Relaxed surfaces of ScWB3 (Cmcm)

Miller indices refer to the conventional cell with roughly a = 3.3 Å, b = 19.3 Å, c = 3.1 Å. A slab's termination, or an adsorbate's site, needn't be the most stable one. Unless it was free, the lattice is the bulk crystal's, which may come from another functional.

A (131) slab (24 B, 8 Sc and 8 W atoms), relaxed in RPBE:
40
Lattice="4.5854 0 0 0.9037 10.2718 0 0 0 22.4284" pbc="T T F"
B 3.182 1.897 7.616
B 2.976 9.002 7.677
Sc 5.275 9.914 7.718
B 2.012 5.947 7.909
Sc 4.203 6.863 7.878
W 0.888 2.422 7.951
B 2.089 0.458 8.058
B 1.954 7.721 8.267
W 3.152 4.063 8.409
B 0.855 4.73 8.429
B 1.007 0.944 9.602
B 0.838 8.199 9.662
W 3.309 1.63 9.921
B 4.386 5.293 9.93
Sc 3.156 9.081 10.028
Sc 2.085 6.138 10.27
B 5.428 9.922 10.283
W 1.01 3.3 10.428
B 4.378 6.982 10.497
B 3.308 3.989 10.679
B 3.475 0.172 11.75
B 3.309 7.451 11.932
W 1.187 0.862 12.001
B 2.259 4.511 12.146
Sc 1.017 8.296 12.159
Sc 4.531 5.352 12.401
W 3.474 2.531 12.508
B 3.301 9.14 12.499
B 1.19 3.218 12.826
B 2.264 6.234 12.767
W 3.631 0.098 14.02
B 2.246 9.704 13.999
B 1.148 6.712 14.161
B 4.695 3.704 14.37
W 1.31 1.739 14.478
B 1.09 8.486 14.519
Sc 3.484 7.57 14.55
Sc 2.411 4.519 14.71
B 3.601 2.264 14.813
B 4.711 5.431 14.752

A (131) slab with N added as an adsorbate (48 B, 1 N, 16 Sc and 16 W atoms), relaxed in RPBE with the first 40 atoms held:
81
Lattice="9.1709 0 0 0.9037 10.2718 0 0 0 22.4284" pbc="T T F"
B 3.182 1.897 6.366
B 7.768 1.897 6.366
B 2.976 9.002 6.427
B 7.561 9.002 6.427
Sc 5.275 9.914 6.468
Sc 9.861 9.914 6.468
Sc 4.203 6.863 6.628
Sc 8.789 6.863 6.628
W 0.888 2.422 6.701
W 5.473 2.422 6.701
B 2.012 5.947 6.659
B 6.597 5.947 6.659
B 2.089 0.458 6.808
B 6.674 0.458 6.808
B 1.954 7.721 7.017
B 6.539 7.721 7.017
W 3.152 4.063 7.159
W 7.738 4.063 7.159
B 0.855 4.73 7.179
B 5.44 4.73 7.179
B 1.007 0.944 8.352
B 5.593 0.944 8.352
B 0.838 8.199 8.412
B 5.423 8.199 8.412
W 3.309 1.63 8.671
W 7.894 1.63 8.671
B 4.386 5.293 8.68
B 8.971 5.293 8.68
Sc 3.156 9.081 8.778
Sc 7.742 9.081 8.778
Sc 2.085 6.138 9.02
Sc 6.67 6.138 9.02
B 5.428 9.922 9.033
B 10.014 9.922 9.033
W 1.01 3.3 9.178
W 5.596 3.3 9.178
B 4.378 6.982 9.247
B 8.963 6.982 9.247
B 3.308 3.989 9.429
B 7.893 3.989 9.429
B 3.474 0.177 10.5
B 8.061 0.174 10.495
W 1.189 0.862 10.747
B 3.309 7.448 10.685
B 7.894 7.453 10.672
W 5.778 0.862 10.753
B 2.265 4.515 10.902
B 6.843 4.513 10.906
Sc 1.014 8.298 10.901
Sc 5.6 8.294 10.916
Sc 9.119 5.35 11.138
Sc 4.539 5.35 11.184
B 7.887 9.143 11.245
W 3.47 2.527 11.258
W 8.055 2.533 11.255
B 3.301 9.142 11.25
B 2.264 6.238 11.514
B 6.853 6.242 11.515
B 1.197 3.219 11.584
B 5.771 3.22 11.572
B 2.233 9.717 12.742
B 6.84 9.714 12.74
W 3.641 0.092 12.772
W 8.222 0.101 12.767
B 1.128 6.719 12.878
B 5.8 6.754 12.905
B 4.695 3.63 13.053
B 9.276 3.7 13.113
W 1.311 1.741 13.229
W 5.894 1.734 13.23
Sc 8.07 7.565 13.304
B 1.08 8.488 13.257
B 5.697 8.483 13.274
Sc 7.017 4.525 13.441
Sc 3.458 7.596 13.402
B 9.273 5.435 13.479
B 3.605 2.25 13.567
B 8.182 2.266 13.563
Sc 2.414 4.545 13.557
B 4.741 5.493 13.692
N 3.7 5.851 14.538

A (131) slab with N added as an adsorbate (48 B, 1 N, 16 Sc and 16 W atoms), relaxed in RPBE with the first 40 atoms held:
81
Lattice="9.1709 0 0 0.9037 10.2718 0 0 0 22.4284" pbc="T T F"
B 3.182 1.897 6.366
B 7.768 1.897 6.366
B 2.976 9.002 6.427
B 7.561 9.002 6.427
Sc 5.275 9.914 6.468
Sc 9.861 9.914 6.468
Sc 4.203 6.863 6.628
Sc 8.789 6.863 6.628
W 0.888 2.422 6.701
W 5.473 2.422 6.701
B 2.012 5.947 6.659
B 6.597 5.947 6.659
B 2.089 0.458 6.808
B 6.674 0.458 6.808
B 1.954 7.721 7.017
B 6.539 7.721 7.017
W 3.152 4.063 7.159
W 7.738 4.063 7.159
B 0.855 4.73 7.179
B 5.44 4.73 7.179
B 1.007 0.944 8.352
B 5.593 0.944 8.352
B 0.838 8.199 8.412
B 5.423 8.199 8.412
W 3.309 1.63 8.671
W 7.894 1.63 8.671
B 4.386 5.293 8.68
B 8.971 5.293 8.68
Sc 3.156 9.081 8.778
Sc 7.742 9.081 8.778
Sc 2.085 6.138 9.02
Sc 6.67 6.138 9.02
B 5.428 9.922 9.033
B 10.014 9.922 9.033
W 1.01 3.3 9.178
W 5.596 3.3 9.178
B 4.378 6.982 9.247
B 8.963 6.982 9.247
B 3.308 3.989 9.429
B 7.893 3.989 9.429
B 3.473 0.176 10.498
B 8.061 0.171 10.498
W 1.169 0.854 10.721
W 5.784 0.865 10.745
B 3.305 7.453 10.684
B 7.897 7.45 10.68
B 2.258 4.509 10.905
B 6.844 4.514 10.889
Sc 1.015 8.298 10.914
Sc 5.6 8.303 10.908
Sc 9.122 5.348 11.14
Sc 4.531 5.356 11.145
B 7.888 9.142 11.241
B 3.294 9.159 11.245
W 3.454 2.527 11.299
W 8.077 2.534 11.26
B 2.267 6.232 11.521
B 6.854 6.236 11.513
B 1.204 3.194 11.595
B 5.768 3.222 11.571
W 3.664 0.091 12.749
B 2.227 9.744 12.744
B 6.845 9.705 12.744
W 8.198 0.106 12.771
B 1.158 6.712 12.921
B 5.741 6.721 12.909
B 9.237 3.718 13.036
B 4.737 3.734 13.07
W 5.89 1.73 13.219
Sc 3.487 7.593 13.294
Sc 8.079 7.574 13.3
B 1.106 8.497 13.276
B 5.682 8.495 13.265
W 1.314 1.804 13.361
B 8.166 2.252 13.547
Sc 2.427 4.516 13.524
Sc 7.004 4.521 13.454
B 4.726 5.441 13.494
B 9.292 5.424 13.484
B 3.736 2.285 13.795
N 2.548 2.554 14.618

A (131) slab with O added as an adsorbate (48 B, 1 O, 16 Sc and 16 W atoms), relaxed in RPBE with the first 40 atoms held:
81
Lattice="9.1709 0 0 0.9037 10.2718 0 0 0 22.4284" pbc="T T F"
B 3.182 1.897 6.366
B 7.768 1.897 6.366
B 2.976 9.002 6.427
B 7.561 9.002 6.427
Sc 5.275 9.914 6.468
Sc 9.861 9.914 6.468
Sc 4.203 6.863 6.628
Sc 8.789 6.863 6.628
W 0.888 2.422 6.701
W 5.473 2.422 6.701
B 2.012 5.947 6.659
B 6.597 5.947 6.659
B 2.089 0.458 6.808
B 6.674 0.458 6.808
B 1.954 7.721 7.017
B 6.539 7.721 7.017
W 3.152 4.063 7.159
W 7.738 4.063 7.159
B 0.855 4.73 7.179
B 5.44 4.73 7.179
B 1.007 0.944 8.352
B 5.593 0.944 8.352
B 0.838 8.199 8.412
B 5.423 8.199 8.412
W 3.309 1.63 8.671
W 7.894 1.63 8.671
B 4.386 5.293 8.68
B 8.971 5.293 8.68
Sc 3.156 9.081 8.778
Sc 7.742 9.081 8.778
Sc 2.085 6.138 9.02
Sc 6.67 6.138 9.02
B 5.428 9.922 9.033
B 10.014 9.922 9.033
W 1.01 3.3 9.178
W 5.596 3.3 9.178
B 4.378 6.982 9.247
B 8.963 6.982 9.247
B 3.308 3.989 9.429
B 7.893 3.989 9.429
B 3.474 0.173 10.502
B 8.061 0.172 10.498
B 3.308 7.454 10.675
B 7.892 7.454 10.679
W 1.189 0.862 10.752
W 5.777 0.866 10.759
B 2.263 4.512 10.895
B 6.842 4.512 10.905
Sc 1.017 8.297 10.906
Sc 5.603 8.301 10.913
Sc 9.117 5.352 11.143
W 3.464 2.527 11.247
Sc 4.534 5.352 11.161
B 3.303 9.138 11.249
B 7.888 9.142 11.248
W 8.059 2.533 11.258
B 2.28 6.229 11.531
B 6.844 6.236 11.522
B 1.194 3.218 11.58
B 5.766 3.23 11.578
W 3.631 0.094 12.776
W 8.222 0.099 12.77
B 2.246 9.709 12.761
B 6.836 9.714 12.75
B 1.133 6.718 12.891
B 5.768 6.733 12.912
B 4.685 3.666 13.052
B 9.29 3.703 13.124
W 1.309 1.746 13.231
W 5.902 1.737 13.235
Sc 3.458 7.576 13.343
Sc 8.066 7.566 13.299
B 1.086 8.488 13.264
B 5.684 8.487 13.28
Sc 7.035 4.508 13.436
Sc 2.423 4.548 13.493
B 9.286 5.436 13.49
B 3.605 2.265 13.558
B 8.186 2.266 13.572
B 4.729 5.478 13.638
O 3.742 5.829 14.572
